Relaxed structures from a DFT study of the aqueous cleavage of the B-O bond of [B(OH)3-OSiH3]⁻ (a cluster model of borosilicate glass) by OH⁻; 3 further explicit waters

They can include metastable forms and fragments. Learned potentials proposed many of the starting structures.

The reactants' complex (1 B, 13 H, 8 O and 1 Si atoms, charge -2, singlet), relaxed in B3LYP-D4 in a continuum of water:
23
pbc="F F F"
O 0.281 1.904 0.765
B -0.807 1.367 -0.019
O -0.416 1.28 -1.448
O -1.996 2.237 0.072
O -1.171 -0.027 0.48
Si -2.648 -0.719 0.401
O 2.067 0.115 -1.773
O 0.94 -1.512 1.474
O 1.33 -2.503 -1.131
O 2.571 0.395 0.775
H 1.102 1.346 0.762
H -1.111 0.867 -1.979
H -2.246 2.371 0.996
H -3.62 -0.121 1.357
H -2.493 -2.155 0.75
H -3.241 -0.631 -0.963
H 1.172 0.531 -1.756
H 1.169 -2.302 -0.181
H 1.657 -0.817 1.309
H 0.128 -1.03 1.195
H 1.606 -1.624 -1.483
H 2.385 0.252 -0.822
H 3.34 0.775 1.221

The products' complex (1 B, 13 H, 8 O and 1 Si atoms, charge -2, singlet), relaxed in B3LYP-D4 in a continuum of water:
23
pbc="F F F"
O -1.439 -0.806 1.931
B -0.715 0.475 1.734
O 0.521 0.187 0.988
O -1.631 1.4 1.013
O 0.289 -1.06 -1.48
Si 1.713 -1.027 -2.217
O -1.084 -2.776 0.015
O -0.353 1.129 3.007
O 1.726 2.392 0.01
O -1.673 0.732 -1.686
H -1.282 -2.137 0.739
H 0.329 0.615 3.461
H -1.258 2.293 1.009
H 2.292 0.355 -2.307
H 2.756 -1.853 -1.526
H 1.67 -1.533 -3.628
H -0.536 -2.22 -0.606
H -2.309 -0.65 2.323
H 1.99 2.116 -0.881
H -1.72 1.006 -0.741
H 0.363 -0.29 0.138
H 1.278 1.586 0.39
H -0.927 0.068 -1.685

An intermediate (1 B, 13 H, 8 O and 1 Si atoms, charge -2, singlet), relaxed in B3LYP-D4 in a continuum of water:
23
pbc="F F F"
O 0.245 0.998 -1.445
B -0.817 1.548 -0.739
O -1.16 2.829 -1.226
O -1.459 0.972 0.283
O 1.147 -1.415 -0.767
Si 1.804 -2.33 -1.916
O -1.361 -1.726 0.17
O -3.369 2.354 1.434
O 2.205 -0.938 1.561
O 0.155 0.759 2.466
H 0.532 0.089 -1.146
H -1.902 3.196 -0.724
H -0.436 -1.758 -0.187
H 0.948 -3.501 -2.291
H 3.129 -2.903 -1.516
H 2.048 -1.579 -3.189
H -1.492 -0.742 0.249
H -2.627 1.826 0.997
H -2.924 2.901 2.098
H 1.841 -1.135 0.637
H 3.028 -0.451 1.408
H 0.893 0.175 2.179
H -0.425 0.833 1.665

An intermediate (1 B, 13 H, 8 O and 1 Si atoms, charge -2, singlet), relaxed in B3LYP-D4 in a continuum of water:
23
pbc="F F F"
O -1.512 2.804 -2.022
B -0.735 1.814 -1.436
O -0.773 0.554 -1.949
O 0.012 2.23 -0.364
O 0.576 -1.364 -0.901
Si 1.536 -2.353 -1.73
O -1.008 -2.099 1.193
O -1.562 2.208 2.139
O 1.405 0.388 0.92
O -0.384 -0.048 2.797
H -2.025 2.469 -2.772
H -0.206 -0.172 -1.511
H -0.441 -1.886 0.409
H 1.292 -3.796 -1.415
H 2.99 -2.116 -1.46
H 1.368 -2.22 -3.213
H -0.788 -1.376 1.85
H -1.132 2.381 1.282
H -1.12 1.354 2.454
H 1.193 -0.334 0.265
H 0.772 0.215 1.693
H -0.03 -0.179 3.688
H 0.57 1.526 0.086
